Relaxed structures from a DFT study of Fe on Al's site in YAl3N4 (Cm)

They can include metastable forms and reference structures, such as a clean host or a free molecule. Learned potentials proposed many of the starting structures, and made any amorphous part.

A periodic cell (Al26FeN36Y9, charge -1, atomic moments summing to 3.7 μB), relaxed in r2SCAN:
72
Lattice="0 -9.8123 0 9.1326 0 5.0285 -8.6343 -4.9061 5.0669" pbc="T T T"
Y -0.039 -9.809 0.077
N 0.126 -4.903 1.314
N 0.152 -8.132 1.365
N 0.152 -1.671 1.368
Al 1.858 -8.153 2.11
Al 1.831 -4.901 2.065
Al 1.857 -1.647 2.111
Al -1.438 -8.109 2.323
Al -1.438 -1.696 2.326
Al -1.349 -4.903 2.439
N -1.838 -9.809 2.9
N 4.693 -8.163 3.381
N -1.24 -6.548 3.424
N 4.721 -4.902 3.417
N -1.239 -3.259 3.424
N 4.694 -1.64 3.378
N 1.234 -4.9 3.926
N 1.357 -8.092 3.973
N -4.643 -6.519 3.956
N -4.644 -3.282 3.954
N 1.353 -1.706 3.975
N -4.57 -9.807 4.078
Al 6.299 -8.145 4.416
Al 6.301 -1.659 4.414
Al -5.478 -11.429 4.504
Al -5.478 -8.185 4.504
Al 0.385 -6.541 4.457
Al -5.549 -4.901 4.492
Al 6.324 -4.904 4.45
Al 0.386 -3.261 4.458
Fe 0.72 -9.805 4.743
Y -2.723 -13.079 5.044
Y -2.517 -9.808 4.979
Y -2.723 -6.539 5.046
Y 3.165 -4.906 4.977
Y 3.304 -11.423 5.106
Y 3.305 -8.2 5.108
N 5.956 -1.775 6.348
N -2.544 -11.432 6.373
N -2.543 -8.188 6.375
N 5.955 -8.029 6.352
N 3.312 -6.49 6.376
N -2.568 -4.902 6.39
N 3.309 -3.319 6.375
N -5.819 -11.437 6.526
N 3.53 -9.812 6.5
N -5.82 -8.178 6.527
N 0.097 -6.537 6.52
N -5.838 -4.901 6.526
N 6.018 -4.902 6.487
N 0.094 -3.27 6.522
N 0.145 -9.807 6.676
Al 5.026 -6.495 7.093
Al -0.87 -4.903 7.15
Al 5.025 -3.308 7.09
Al -0.854 -11.448 7.154
Al 5.331 -9.81 7.204
Al -0.853 -8.167 7.158
Al -4.044 -11.425 7.473
Al -4.045 -8.192 7.473
Al 1.865 -6.523 7.508
Al -4.065 -4.901 7.487
Al 1.864 -3.283 7.508
Al 1.998 -9.81 7.551
N 2.05 -11.459 8.495
N 2.05 -8.161 8.494
N 1.948 -4.903 8.529
N -1.416 -11.441 8.994
N -1.418 -8.177 8.997
N -1.441 -4.9 9.011
Y 0.522 -11.447 10.064
Y 0.524 -8.169 10.064

A periodic cell (Al53FeN72Y18, charge +1, atomic moments summing to 3.7 μB), relaxed in r2SCAN:
144
Lattice="-6.4205 -3.2708 -10.0826 -5.9223 -11.4476 0.0128 -11.8446 6.5415 0.0256" pbc="T T T"
Y -18.251 -6.549 -10.054
Y -24.121 -8.164 -10.04
Y -18.193 -3.299 -10.038
N -12.19 -13.041 -8.753
N -12.187 -6.538 -8.759
N -18.122 1.586 -8.771
N -12.199 -9.782 -8.738
N -18.146 -8.183 -8.698
N -18.119 -4.932 -8.686
N -12.192 -3.287 -8.743
N -18.124 -1.622 -8.727
N -12.207 0.002 -8.731
N -15.46 -9.803 -8.618
N -21.395 -8.181 -8.602
N -9.507 -8.195 -8.58
N -15.448 -6.548 -8.62
N -21.367 -4.904 -8.592
N -9.504 -4.895 -8.585
N -15.461 -3.278 -8.623
N -9.532 -1.621 -8.623
N -15.442 -0.009 -8.611
Al -10.504 -9.82 -7.976
Al -16.428 -8.175 -7.979
Al -22.334 -6.529 -7.991
Al -10.497 -6.547 -7.991
Al -16.405 -4.923 -7.968
Al -10.499 -3.258 -7.979
Al -16.412 -1.632 -7.982
Al -10.505 0.015 -7.996
Al -16.416 1.611 -8.021
Al -7.729 -4.957 -7.661
Al -7.76 -1.574 -7.687
Al -13.692 -9.79 -7.638
Al -19.624 -8.18 -7.587
Al -13.671 -6.539 -7.634
Al -19.607 -4.911 -7.589
Al -13.683 -3.278 -7.635
Al -19.583 -1.652 -7.588
Al -13.683 -0.006 -7.614
N -7.608 -3.263 -6.77
N -13.576 -11.428 -6.644
N -13.564 -8.169 -6.639
N -7.642 -6.553 -6.638
N -19.523 -6.541 -6.583
N -13.547 -4.905 -6.649
N -19.467 -3.276 -6.606
N -13.549 -1.652 -6.644
N -13.606 1.625 -6.605
N -5.194 -1.607 -6.176
N -17.048 1.606 -6.167
N -11.057 -9.811 -6.114
N -17.003 -8.179 -6.112
N -11.072 -6.545 -6.141
N -16.968 -4.915 -6.102
N -11.016 -3.27 -6.116
N -16.97 -1.64 -6.109
N -11.082 0.005 -6.137
Al -11.976 -11.419 -5.602
Al -11.954 -8.176 -5.609
Al -6.043 -6.573 -5.609
Al -17.874 -6.536 -5.596
Al -11.934 -4.899 -5.613
Al -17.85 -3.279 -5.585
Fe -6.092 -3.268 -5.63
Al -11.934 -1.647 -5.612
Al -11.966 1.63 -5.615
Y -9.164 0.017 -5.054
Y -9.121 -9.831 -5.021
Y -15.069 -8.177 -5.03
Y -9.159 -6.565 -5.046
Y -15.031 -4.907 -5.023
Y -9.039 -3.273 -5.039
Y -15.031 -1.617 -5.021
Y -3.292 -1.649 -5.031
Y -15.144 1.656 -5.019
N -6.638 -3.274 -3.784
N -8.952 -11.475 -3.675
N -8.972 -8.186 -3.687
N -14.883 -6.551 -3.682
N -9.039 -4.928 -3.708
N -14.899 -3.261 -3.685
N -9.035 -1.619 -3.712
N -14.881 0.036 -3.674
N -8.954 1.636 -3.696
N -14.737 3.269 -3.708
N -12.218 -8.18 -3.568
N -6.299 -6.534 -3.569
N -12.249 -4.907 -3.574
N -12.249 -1.634 -3.573
N -6.296 -0.013 -3.571
N -12.165 1.616 -3.561
N -18.089 -6.525 -3.543
N -18.146 -3.268 -3.547
Al -7.327 -4.925 -2.982
Al -7.323 -1.619 -2.984
Al -7.259 1.638 -2.953
Al -13.033 3.269 -3.027
Al -7.27 -8.177 -2.95
Al -13.188 -6.55 -2.942
Al -19.087 -4.908 -2.915
Al -13.199 -3.271 -2.939
Al -13.174 0.006 -2.931
Al -10.46 -8.178 -2.58
Al -16.345 -6.532 -2.56
Al -10.504 -4.905 -2.591
Al -16.374 -3.264 -2.575
Al -10.498 -1.64 -2.593
Al -16.359 0.005 -2.561
Al -4.516 -0.003 -2.582
Al -10.421 1.62 -2.575
Al -3.762 -3.274 -2.162
N -10.327 -9.816 -1.593
N -10.357 -6.54 -1.599
N -16.242 -4.896 -1.591
N -10.355 -3.271 -1.605
N -16.232 -1.629 -1.587
N -10.325 -0.011 -1.603
N -10.353 3.266 -1.588
N -4.321 -4.942 -1.544
N -4.316 -1.604 -1.548
N -7.839 -8.157 -1.083
N -13.77 -6.552 -1.071
N -7.853 -4.903 -1.111
N -13.75 -3.282 -1.068
N -7.84 -1.644 -1.111
N -1.864 0.041 -1.066
N -7.837 1.632 -1.086
N -13.896 3.269 -1.104
N -13.701 -0.034 -1.04
Al -8.714 -9.785 -0.566
Al -8.742 -6.531 -0.577
Al -14.637 -4.909 -0.565
Al -8.738 -3.271 -0.588
Al -8.716 -0.008 -0.58
Al -8.731 3.262 -0.561
Al -14.626 -1.655 -0.549
Al -2.762 -1.516 -0.456
Al -14.612 1.511 -0.422
Y -5.902 -8.14 -0.02
Y -11.846 -6.539 0.021
Y -5.922 -4.896 -0.037
Y -5.91 -1.634 -0.035
Y -5.909 1.632 0.005
Y -11.909 3.24 -0.037

A periodic cell (Al26FeN36Y9, charge -2, atomic moments summing to 3 μB), relaxed in r2SCAN:
72
Lattice="0 -9.8123 0 9.1326 0 5.0285 -8.6343 -4.9061 5.0669" pbc="T T T"
Y 0.001 -9.798 0.006
N 0.157 -8.099 1.268
N 0.128 -4.896 1.316
N 0.157 -1.691 1.265
Al 1.872 -8.108 2.024
Al 1.87 -1.68 2.024
Al 1.839 -4.892 2.059
Al -1.355 -8.135 2.365
Al -1.368 -4.895 2.423
Al -1.352 -1.658 2.367
N -1.309 -9.801 3.172
N 4.657 -8.174 3.424
N -1.258 -6.524 3.414
N 4.686 -4.896 3.434
N -1.257 -3.268 3.416
N 4.658 -1.619 3.425
N 1.339 -7.928 3.822
N 1.332 -1.851 3.824
N 1.23 -4.891 3.927
N -4.497 -9.802 4.037
Fe 0.724 -9.794 3.974
N 7.177 -9.799 3.972
N 7.111 -6.568 4.004
N -4.607 -6.519 3.953
N -4.607 -3.269 3.953
N 7.111 -3.221 4.003
Al 0.368 -6.502 4.428
Al 0.368 -3.284 4.428
Al -5.448 -11.421 4.507
Al -5.447 -8.182 4.503
Al 6.254 -8.177 4.488
Al -5.508 -4.894 4.463
Al 6.275 -4.895 4.482
Al 6.256 -1.612 4.488
Y 3.131 -11.383 5.044
Y -2.464 -9.804 5.016
Y 3.134 -8.225 5.049
Y 3.153 -4.894 5.009
Y -2.701 -13.074 5.062
Y -2.7 -6.532 5.063
N -2.56 -11.43 6.406
N -2.561 -8.177 6.406
N 3.333 -6.527 6.362
N -5.808 -4.895 6.448
N -2.574 -4.896 6.416
N 3.333 -3.265 6.361
N -5.783 -11.41 6.493
N 3.408 -9.806 6.49
N -5.783 -8.19 6.491
N 5.995 -8.139 6.473
N 5.995 -4.895 6.49
N 5.997 -1.651 6.473
N 0.089 -6.535 6.556
N 0.09 -3.255 6.558
N 0.07 -9.802 7.094
Al 5.036 -6.532 7.104
Al 5.037 -3.256 7.104
Al -0.893 -11.42 7.234
Al 5.122 -9.802 7.172
Al -0.894 -8.184 7.233
Al -0.875 -4.895 7.174
Al -4.052 -11.426 7.507
Al -4.054 -8.178 7.507
Al 1.895 -6.537 7.513
Al -4.087 -4.897 7.503
Al 1.896 -3.257 7.513
Al 1.9 -9.805 7.574
N 2.099 -11.468 8.528
N 2.098 -8.139 8.527
N 2.002 -4.897 8.486
Y 0.484 -11.4 9.997
Y 0.483 -8.205 9.997

A periodic cell (Al26FeN36Y9, charge -2, atomic moments summing to 3 μB), relaxed in r2SCAN:
72
Lattice="0 -9.8123 0 9.1326 0 5.0285 -8.6343 -4.9061 5.0669" pbc="T T T"
Y -0.033 -9.827 0.036
N 0.149 -8.126 1.289
N 0.111 -4.919 1.32
N 0.148 -1.71 1.29
Al 1.851 -8.126 2.051
Al 1.82 -4.916 2.064
Al 1.849 -1.705 2.054
Al -1.37 -8.149 2.372
Al -1.379 -4.918 2.43
Al -1.369 -1.683 2.376
N -1.412 -9.821 3.128
N 4.655 -8.188 3.416
N -1.271 -6.542 3.425
N 4.684 -4.919 3.428
N -1.274 -3.293 3.424
N 4.657 -1.649 3.414
N 1.319 -7.965 3.861
N 1.226 -4.913 3.931
N 1.313 -1.862 3.866
N 7.134 -6.577 3.989
N -4.644 -6.538 3.954
N -4.645 -3.298 3.952
N 7.136 -3.26 3.986
N 7.165 -0.014 3.964
N -4.507 -9.823 4.054
Fe 0.756 -9.819 4.206
Al 0.355 -6.518 4.448
Al 0.351 -3.312 4.448
Al -5.469 -11.435 4.489
Al -5.47 -8.212 4.493
Al 6.254 -8.192 4.473
Al -5.549 -4.918 4.477
Al 6.276 -4.918 4.474
Al 6.253 -1.648 4.474
Y -2.45 -9.827 5.023
Y 3.149 -4.922 5.004
Y -2.736 -13.09 5.058
Y 3.156 -11.394 5.055
Y 3.151 -8.257 5.058
Y -2.738 -6.561 5.058
N -2.575 -11.461 6.4
N -2.569 -8.19 6.404
N 3.313 -6.54 6.365
N -2.6 -4.919 6.408
N 3.312 -3.297 6.361
N -5.806 -11.429 6.493
N 3.437 -9.826 6.506
N -5.804 -8.215 6.498
N 5.986 -8.136 6.453
N 0.07 -6.55 6.545
N -5.85 -4.919 6.487
N 5.985 -4.918 6.49
N 0.072 -3.285 6.547
N 5.988 -1.698 6.454
N 0.054 -9.83 6.901
Al 5.018 -6.55 7.101
Al 5.017 -3.284 7.098
Al -0.894 -11.454 7.207
Al 5.162 -9.823 7.188
Al -0.888 -8.2 7.208
Al -0.898 -4.917 7.166
Al -4.065 -11.447 7.496
Al 1.88 -9.824 7.53
Al -4.063 -8.203 7.496
Al 1.868 -6.551 7.505
Al -4.105 -4.918 7.506
Al 1.869 -3.284 7.504
N 2.058 -11.478 8.507
N 2.06 -8.171 8.508
N 1.96 -4.917 8.5
Y 0.486 -11.43 10.023
Y 0.488 -8.218 10.026

A periodic cell (Al26FeN36Y9, charge +3, net moment 2 μB), relaxed in HSE06:
72
Lattice="0 -9.8123 0 9.1326 0 5.0285 -8.6343 -4.9061 5.0669" pbc="T T T"
N 0.182 -8.137 1.309
N 0.149 -4.894 1.309
N 0.182 -1.65 1.309
Al 1.882 -8.201 1.995
Al 1.881 -1.586 1.996
Al 1.832 -4.893 2.098
Al -1.282 -8.062 2.403
Al -1.331 -4.893 2.417
Al -1.283 -1.724 2.402
N -1.153 -9.799 3.36
N 4.704 -4.894 3.432
N 4.658 -8.161 3.487
N -1.193 -6.505 3.453
N -1.194 -3.281 3.453
N 4.66 -1.629 3.487
N -4.716 -9.8 3.945
N 1.136 -11.279 3.952
N 1.134 -8.319 3.951
N -4.611 -6.497 3.972
N 1.306 -4.891 3.987
N -4.611 -3.288 3.971
Fe 0.274 -9.799 4.428
Al 6.319 -4.893 4.425
Al 6.305 -8.161 4.455
Al 0.34 -6.464 4.529
Al -5.519 -4.893 4.462
Al 0.339 -3.321 4.53
Al 6.306 -1.627 4.456
Al -5.471 -11.541 4.612
Al -5.47 -8.058 4.612
Y -2.699 -9.8 5.029
Y 9.117 -9.8 5.02
Y -2.713 -6.488 5.045
Y -2.713 -3.297 5.045
Y 3.123 -11.409 5.052
Y 3.121 -8.189 5.053
Y 3.262 -4.893 5.067
N -0.255 -9.801 6.047
N 3.552 -9.8 6.336
N -2.658 -11.443 6.357
N -2.657 -8.155 6.357
N 3.377 -6.568 6.372
N -2.562 -4.894 6.432
N 3.376 -3.219 6.372
N 6.123 -8.143 6.517
N 0.104 -6.541 6.51
N -5.798 -4.894 6.517
N 6.031 -4.893 6.479
N 0.104 -3.246 6.512
N 6.119 -1.644 6.517
N -5.821 -11.457 6.585
N -5.823 -8.144 6.582
Al 5.248 -9.8 7.034
Al -0.978 -11.547 7.104
Al -0.978 -8.051 7.105
Al 5.081 -6.532 7.123
Al 5.081 -3.254 7.121
Al -0.867 -4.894 7.171
Al -4.073 -11.439 7.549
Al -4.073 -8.161 7.547
Al 1.929 -6.54 7.52
Al 1.928 -3.249 7.52
Al -4.032 -4.895 7.555
Al 2.709 -9.8 7.929
N 2.108 -11.45 8.534
N 2.109 -8.15 8.534
N 1.991 -4.894 8.481
N -1.444 -14.705 9.019
N -1.426 -11.434 8.952
N -1.425 -8.163 8.954
Y 0.517 -11.417 10.031
Y 0.517 -8.182 10.033

A periodic cell (Al26FeN36Y9, charge +2, net moment 3 μB), relaxed in HSE06:
72
Lattice="0 -9.8123 0 9.1326 0 5.0285 -8.6343 -4.9061 5.0669" pbc="T T T"
N 0.171 -8.13 1.289
N 0.155 -4.889 1.297
N 0.171 -1.646 1.29
Al 1.859 -8.168 2.04
Al 1.86 -1.609 2.036
Al 1.842 -4.888 2.083
Al -1.29 -8.072 2.39
Al -1.327 -4.89 2.406
Al -1.291 -1.707 2.39
N -1.227 -9.795 3.329
N -1.197 -6.501 3.425
N 4.702 -4.892 3.423
N -1.198 -3.279 3.426
N 4.674 -8.158 3.461
N 4.673 -1.625 3.459
N 1.193 -11.416 3.913
N -4.733 -9.795 3.926
N 1.195 -8.17 3.91
N -4.592 -6.492 3.973
N 1.313 -4.887 3.96
N -4.591 -3.285 3.973
Fe 0.289 -9.796 4.402
Al 6.313 -8.156 4.443
Al 6.317 -4.889 4.425
Al 6.311 -1.621 4.443
Al 0.381 -6.484 4.474
Al -5.508 -4.889 4.477
Al 0.382 -3.293 4.476
Al -5.473 -11.548 4.606
Al -5.475 -8.042 4.605
Y 3.141 -11.421 5.029
Y -2.743 -9.795 5.014
Y 3.14 -8.172 5.031
Y -2.679 -6.489 5.041
Y -2.679 -3.289 5.042
Y 3.248 -4.89 5.057
N -2.647 -11.434 6.35
N -0.359 -9.798 6.261
N 3.516 -9.797 6.325
N -2.651 -8.157 6.348
N 3.375 -6.556 6.368
N -2.565 -4.89 6.423
N 3.375 -3.224 6.369
N 6.098 -8.141 6.5
N 0.096 -6.539 6.51
N -5.817 -4.889 6.522
N 6.03 -4.889 6.471
N 0.096 -3.241 6.51
N 6.097 -1.638 6.499
N -5.811 -11.445 6.555
N -5.812 -8.147 6.554
Al 5.228 -9.797 7.017
Al -0.953 -11.497 7.111
Al -0.959 -8.094 7.112
Al 5.079 -6.522 7.117
Al 5.08 -3.256 7.117
Al -0.859 -4.89 7.157
Al -4.072 -11.435 7.531
Al -4.073 -8.159 7.53
Al 1.916 -6.534 7.503
Al -4.049 -4.891 7.528
Al 1.915 -3.249 7.502
Al 2.701 -9.797 7.927
N 2.109 -11.456 8.527
N 2.108 -8.14 8.527
N 2.011 -4.891 8.472
N -1.435 -14.701 9.014
N -1.435 -11.435 8.963
N -1.438 -8.153 8.964
Y 0.511 -11.414 10.022
Y 0.51 -8.175 10.023
Y 0.502 -14.7 10.076

A periodic cell (Al26FeN36Y9, charge +1, net moment 4 μB), relaxed in HSE06:
72
Lattice="0 -9.8123 0 9.1326 0 5.0285 -8.6343 -4.9061 5.0669" pbc="T T T"
N 0.161 -8.168 1.317
N 0.144 -4.907 1.342
N 0.16 -1.646 1.318
Al 1.87 -8.172 2.036
Al 1.87 -1.639 2.035
Al 1.85 -4.905 2.086
Al -1.311 -8.117 2.414
Al -1.341 -4.909 2.443
Al -1.311 -1.7 2.415
N -1.117 -9.814 3.39
N 4.699 -8.174 3.438
N 4.713 -4.909 3.431
N 4.699 -1.643 3.44
N -1.217 -6.537 3.452
N -1.216 -3.281 3.451
N 1.237 -8.167 3.93
N 1.238 -1.641 3.931
N -4.585 -9.81 3.975
N -4.631 -6.538 3.966
N 1.297 -4.903 3.966
N -4.631 -3.272 3.967
Al -5.5 -11.441 4.477
Fe 0.425 -9.812 4.463
Al -5.502 -8.18 4.478
Al 6.321 -8.176 4.456
Al 0.376 -6.504 4.493
Al -5.519 -4.905 4.468
Al 6.325 -4.905 4.455
Al 0.376 -3.306 4.494
Al 6.322 -1.634 4.455
Y -2.642 -9.816 5.045
Y 3.193 -8.176 5.03
Y 3.234 -4.907 5.046
Y 3.192 -1.637 5.031
Y -2.717 -13.085 5.06
Y -2.718 -6.538 5.061
N -2.565 -11.434 6.391
N 3.368 -9.813 6.363
N -2.567 -8.195 6.389
N 3.364 -6.555 6.372
N -2.566 -4.906 6.4
N 3.366 -3.258 6.373
N -5.812 -11.445 6.525
N -5.812 -8.178 6.526
N 6.047 -8.181 6.521
N 0.105 -6.542 6.513
N -5.814 -4.906 6.524
N 6.025 -4.905 6.499
N 0.105 -3.271 6.514
N 6.049 -1.63 6.52
N 0.1 -9.812 6.556
Al 5.066 -9.812 7.121
Al -0.864 -8.169 7.15
Al 5.065 -6.54 7.129
Al -0.862 -4.907 7.145
Al 5.066 -3.271 7.13
Al -0.862 -11.456 7.151
Al -4.043 -11.442 7.511
Al 1.899 -9.815 7.501
Al -4.043 -8.188 7.512
Al 1.892 -6.547 7.497
Al -4.038 -4.909 7.519
Al 1.893 -3.271 7.497
N 2.022 -11.445 8.479
N 2.021 -8.185 8.478
N 1.999 -4.908 8.477
N -1.422 -11.452 9.015
N -1.422 -8.17 9.015
N -1.43 -4.904 9.012
Y 0.518 -11.436 10.073
Y 0.518 -8.19 10.073
Y 0.499 -4.909 10.08

A periodic cell (Al26FeN36Y9, net moment 5 μB), relaxed in HSE06:
72
Lattice="0 -9.8123 0 9.1326 0 5.0285 -8.6343 -4.9061 5.0669" pbc="T T T"
N 0.154 -8.171 1.331
N 0.149 -4.907 1.334
N 0.154 -1.642 1.331
Al 1.868 -8.165 2.063
Al 1.856 -4.905 2.076
Al 1.867 -1.646 2.063
Al -1.333 -8.166 2.435
Al -1.331 -4.909 2.446
Al -1.333 -1.651 2.434
N -1.234 -9.815 3.397
N 4.709 -8.18 3.427
N -1.213 -6.543 3.438
N 4.71 -4.909 3.428
N -1.213 -3.274 3.438
N 4.709 -1.637 3.427
N 1.313 -8.128 3.925
N 1.29 -4.904 3.949
N 1.314 -1.679 3.926
N -4.614 -9.81 3.97
N -4.622 -6.538 3.966
N -4.622 -3.271 3.966
Al -5.509 -11.446 4.479
Fe 0.423 -9.81 4.473
Al -5.509 -8.177 4.479
Al 6.321 -8.177 4.456
Al 0.401 -6.526 4.463
Al -5.514 -4.905 4.474
Al 6.321 -4.905 4.456
Al 0.401 -3.283 4.463
Al 6.321 -1.634 4.455
Y -2.685 -9.814 5.049
Y 3.22 -8.176 5.04
Y 3.215 -4.908 5.034
Y 3.221 -1.638 5.041
Y -2.699 -6.541 5.053
Y -8.623 -4.907 5.064
Y -2.699 -3.273 5.053
N -2.562 -11.447 6.393
N 3.359 -9.813 6.385
N -2.562 -8.18 6.393
N 3.36 -6.54 6.378
N -2.56 -4.907 6.393
N 3.36 -3.275 6.378
N -5.806 -11.442 6.513
N -5.806 -8.181 6.513
N 6.024 -8.172 6.491
N 0.107 -6.542 6.511
N -5.813 -4.906 6.517
N 6.029 -4.906 6.497
N 0.107 -3.269 6.512
N 6.024 -1.639 6.491
N 0.099 -9.812 6.601
Al 5.07 -9.812 7.125
Al 5.065 -6.539 7.122
Al -0.856 -4.906 7.141
Al 5.065 -3.273 7.122
Al -0.862 -11.447 7.153
Al -0.862 -8.176 7.153
Al -4.04 -11.449 7.506
Al 1.887 -9.815 7.511
Al -4.04 -8.181 7.506
Al 1.886 -6.544 7.496
Al -4.039 -4.909 7.506
Al 1.886 -3.273 7.496
N 2.013 -11.455 8.488
N 2.013 -8.175 8.488
N 2.002 -4.908 8.483
N -1.427 -11.451 9.018
N -1.427 -8.17 9.019
N -1.42 -4.904 9.012
Y 0.509 -11.445 10.083
Y 0.509 -8.181 10.084

A periodic cell (Al26FeN36Y9, charge -1, net moment 4 μB), relaxed in HSE06:
72
Lattice="0 -9.8123 0 9.1326 0 5.0285 -8.6343 -4.9061 5.0669" pbc="T T T"
Y 0.02 -9.813 0.02
N 0.157 -8.128 1.304
N 0.145 -4.907 1.312
N 0.157 -1.684 1.305
Al 1.879 -8.12 2.049
Al 1.879 -1.689 2.049
Al 1.852 -4.905 2.06
Al -1.379 -8.14 2.364
Al -1.332 -4.909 2.435
Al -1.379 -1.677 2.364
N -1.335 -9.814 3.207
N 4.683 -8.187 3.429
N -1.232 -6.547 3.424
N 4.697 -4.909 3.445
N -1.232 -3.27 3.424
N 4.684 -1.631 3.427
N 1.366 -8.026 3.88
N 1.258 -4.901 3.931
N 1.365 -1.776 3.881
N -4.545 -9.81 4.005
Fe 0.476 -9.808 4.037
N 7.21 -9.811 3.972
N 7.151 -6.569 3.997
N -4.595 -6.527 3.975
N -4.595 -3.283 3.974
N 7.153 -3.242 3.997
Al 0.398 -6.528 4.441
Al 0.398 -3.277 4.441
Al -5.46 -11.443 4.505
Al -5.462 -8.18 4.505
Al 6.289 -8.184 4.471
Al -5.504 -4.905 4.486
Al 6.298 -4.905 4.484
Al 6.29 -1.627 4.469
Y -2.564 -9.817 5.024
Y 3.173 -4.91 5.022
Y -2.681 -13.081 5.071
Y 3.204 -11.442 5.063
Y 3.201 -8.185 5.064
Y -2.68 -6.545 5.072
N -2.555 -11.437 6.401
N 3.356 -9.814 6.425
N -2.554 -8.192 6.4
N 3.352 -6.526 6.378
N -2.56 -4.907 6.412
N 3.351 -3.292 6.377
N -5.78 -11.427 6.506
N -5.78 -8.195 6.507
N 5.981 -8.156 6.47
N 0.103 -6.546 6.539
N -5.82 -4.905 6.501
N 6.023 -4.906 6.507
N 0.103 -3.265 6.54
N 5.981 -1.657 6.468
N 0.087 -9.812 6.969
Al 5.053 -6.529 7.124
Al 5.052 -3.284 7.124
Al -0.873 -11.425 7.214
Al 5.08 -9.813 7.151
Al -0.873 -8.2 7.213
Al -0.854 -4.906 7.165
Al -4.036 -11.441 7.512
Al -4.035 -8.19 7.511
Al 1.897 -6.545 7.515
Al -4.059 -4.908 7.506
Al 1.897 -3.274 7.515
Al 1.886 -9.817 7.57
N 2.085 -11.479 8.525
N 2.083 -8.153 8.524
N 2.007 -4.909 8.5
Y 0.502 -11.427 10.028
Y 0.503 -8.197 10.03

A periodic cell (Al26FeN36Y9, charge -2, net moment 3 μB), relaxed in HSE06:
72
Lattice="0 -9.8123 0 9.1326 0 5.0285 -8.6343 -4.9061 5.0669" pbc="T T T"
Y -0.027 -9.812 0.066
N 0.151 -8.13 1.339
N 0.124 -4.907 1.302
N 0.151 -1.681 1.34
Al 1.856 -8.145 2.118
Al 1.831 -4.905 2.059
Al 1.855 -1.662 2.12
Al -1.433 -8.116 2.312
Al -1.433 -1.701 2.313
Al -1.344 -4.909 2.437
N -1.844 -9.815 2.868
N 4.688 -8.171 3.391
N -1.246 -6.554 3.419
N 4.706 -4.908 3.433
N -1.244 -3.264 3.418
N 4.689 -1.644 3.39
N 1.41 -8.039 3.933
N 1.215 -4.902 3.914
N 1.409 -1.766 3.936
N -4.619 -6.522 3.965
N -4.619 -3.289 3.964
N -4.524 -9.81 4.088
Al 6.29 -8.147 4.429
Al 0.403 -6.566 4.423
Al 0.403 -3.241 4.424
Al 6.291 -1.662 4.427
Al -5.449 -11.424 4.51
Al -5.452 -8.199 4.511
Al -5.534 -4.906 4.501
Al 6.313 -4.904 4.461
Fe 0.693 -9.805 4.931
Y -2.433 -9.815 4.977
Y 3.137 -4.91 4.978
Y -2.7 -13.076 5.05
Y 3.274 -11.414 5.109
Y 3.273 -8.216 5.11
Y -2.701 -6.549 5.053
N -2.555 -11.43 6.378
N -2.554 -8.198 6.378
N 5.957 -8.023 6.354
N 3.314 -6.493 6.375
N -2.568 -4.906 6.39
N 3.313 -3.326 6.373
N 5.959 -1.791 6.352
N -5.812 -11.433 6.514
N 3.54 -9.816 6.513
N -5.812 -8.189 6.515
N 0.095 -6.54 6.544
N -5.833 -4.905 6.517
N 6.02 -4.906 6.491
N 0.095 -3.271 6.545
N 0.127 -9.812 6.816
Al 5.028 -6.499 7.093
Al 5.028 -3.314 7.092
Al -0.864 -11.448 7.173
Al 5.342 -9.813 7.217
Al -0.863 -8.177 7.172
Al -0.866 -4.906 7.158
Al -4.052 -11.43 7.478
Al -4.052 -8.199 7.477
Al 1.878 -6.535 7.517
Al -4.068 -4.908 7.494
Al 1.878 -3.285 7.517
Al 2.003 -9.817 7.554
N 2.079 -11.468 8.513
N 2.077 -8.165 8.513
N 1.965 -4.91 8.534
N -1.431 -11.448 9.011
N -1.43 -8.174 9.01
N -1.439 -4.904 9.023
Y 0.526 -11.444 10.045
Y 0.526 -8.179 10.048

A periodic cell (Al26FeN36Y9, charge -3, net moment 2 μB), relaxed in HSE06:
72
Lattice="0 -9.8123 0 9.1326 0 5.0285 -8.6343 -4.9061 5.0669" pbc="T T T"
Y -0.031 -9.812 0.06
N 0.157 -8.12 1.317
N 0.116 -4.907 1.289
N 0.158 -1.693 1.315
Al 1.853 -8.134 2.117
Al 1.822 -4.906 2.051
Al 1.853 -1.676 2.117
Al -3.718 -9.812 2.24
Al -1.406 -8.107 2.32
Al -1.404 -1.71 2.319
Al -1.345 -4.909 2.431
N -1.781 -9.815 2.91
N 4.673 -8.176 3.408
N -1.244 -6.547 3.426
N 4.701 -4.909 3.424
N -1.244 -3.271 3.425
N 4.672 -1.64 3.407
N 1.407 -7.998 3.916
N 1.21 -4.903 3.91
N 1.404 -1.809 3.915
N 7.183 -9.811 3.964
N -4.633 -6.521 3.956
N 7.187 -6.548 3.962
N -4.632 -3.288 3.955
N 7.185 -3.26 3.961
N -4.448 -9.811 4.153
Al 0.404 -6.555 4.428
Al 0.403 -3.253 4.427
Al -5.447 -11.398 4.478
Al -5.448 -8.225 4.481
Al 6.276 -8.149 4.451
Al -5.546 -4.905 4.491
Al 6.303 -4.905 4.463
Al 6.274 -1.66 4.45
Fe 0.889 -9.81 4.922
Y -2.348 -9.811 5.04
Y -2.721 -6.54 5.043
Y 3.135 -4.909 4.968
Y -2.721 -3.275 5.043
Y 3.252 -11.37 5.152
Y 3.254 -8.257 5.154
N -2.589 -11.464 6.382
N -2.59 -8.163 6.383
N 6.011 -8.007 6.38
N 3.317 -6.485 6.37
N -2.586 -4.907 6.396
N 3.317 -3.33 6.368
N 6.012 -1.806 6.379
N -5.823 -11.429 6.499
N -5.822 -8.196 6.5
N -5.841 -4.906 6.51
N 6.018 -4.907 6.493
N 3.694 -9.814 6.589
N 0.075 -6.536 6.552
N 0.074 -3.274 6.552
N -0.041 -9.811 6.804
Al 5.029 -6.504 7.087
Al 5.029 -3.309 7.085
Al -0.904 -11.454 7.191
Al -0.905 -8.169 7.191
Al -0.883 -4.905 7.163
Al 1.954 -9.815 7.375
Al -4.078 -11.442 7.481
Al -4.078 -8.188 7.482
Al 1.875 -6.547 7.503
Al -4.086 -4.908 7.508
Al 1.874 -3.271 7.501
N 2.078 -11.444 8.471
N 2.077 -8.186 8.474
N 1.954 -4.908 8.524
Y 0.537 -11.437 10.013
Y 0.533 -8.189 10.015
